Relaxed crystal structures

ZnH3CPO4 (R-3), relaxed in r2SCAN:
{"group": "R-3", "cell": {"a": 16.027, "c": 7.76}, "sites": [["Zn", "18f", 0.0112, 0.2731, 0.2122], ["H", "18f", 0.0118, 0.8654, 0.2319], ["H", "18f", 0.0434, 0.934, 0.6438], ["H", "18f", 0.1092, 0.8817, 0.9429], ["C", "18f", 0.0619, 0.1635, 0.722], ["P", "18f", 0.0629, 0.4927, 0.2555], ["O", "18f", 0.0036, 0.4646, 0.7118], ["O", "18f", 0.0132, 0.3886, 0.3256], ["O", "18f", 0.0573, 0.8734, 0.8642], ["O", "18f", 0.0711, 0.2384, 0.404]]}

TmFeH4 (Cmcm), relaxed in r2SCAN:
{"group": "Cmcm", "cell": {"a": 3.503, "b": 11.449, "c": 4.645}, "sites": [["Tm", "4c", 0, 0.3667, 0.25], ["Fe", "4c", 0, 0.0974, 0.25], ["H", "4a", 0, 0, 0], ["H", "4c", 0, 0.5913, 0.25], ["H", "8f", 0, 0.1939, 0.0019]]}

LaCoN3 (P21/c), relaxed in r2SCAN:
{"group": "P2_1/c", "cell": {"a": 3.932, "b": 5.276, "c": 12.901, "beta": 103.21}, "sites": [["La", "4e", 0.6775, 0.2603, 0.3739], ["Co", "4e", 1.0936, 0.7728, 0.3397], ["N", "4e", 0.8283, 0.7526, -0.0542], ["N", "4e", 0.1524, 1.0641, 0.2665], ["N", "4e", 0.4911, 1.248, 0.0589]]}

Cu2HgSiTe2Se2 (Fmm2), relaxed in r2SCAN:
{"group": "Fmm2", "cell": {"a": 8.489, "b": 8.433, "c": 11.297}, "sites": [["Hg", "4a", 0, 0, 0], ["Si", "4a", 0, 0, 0.4854], ["Cu", "8b", 0.25, 0.25, 0.2597], ["Te", "8d", 0.275, 0, 0.1329], ["Se", "8c", 0, 0.2781, 0.8644]]}
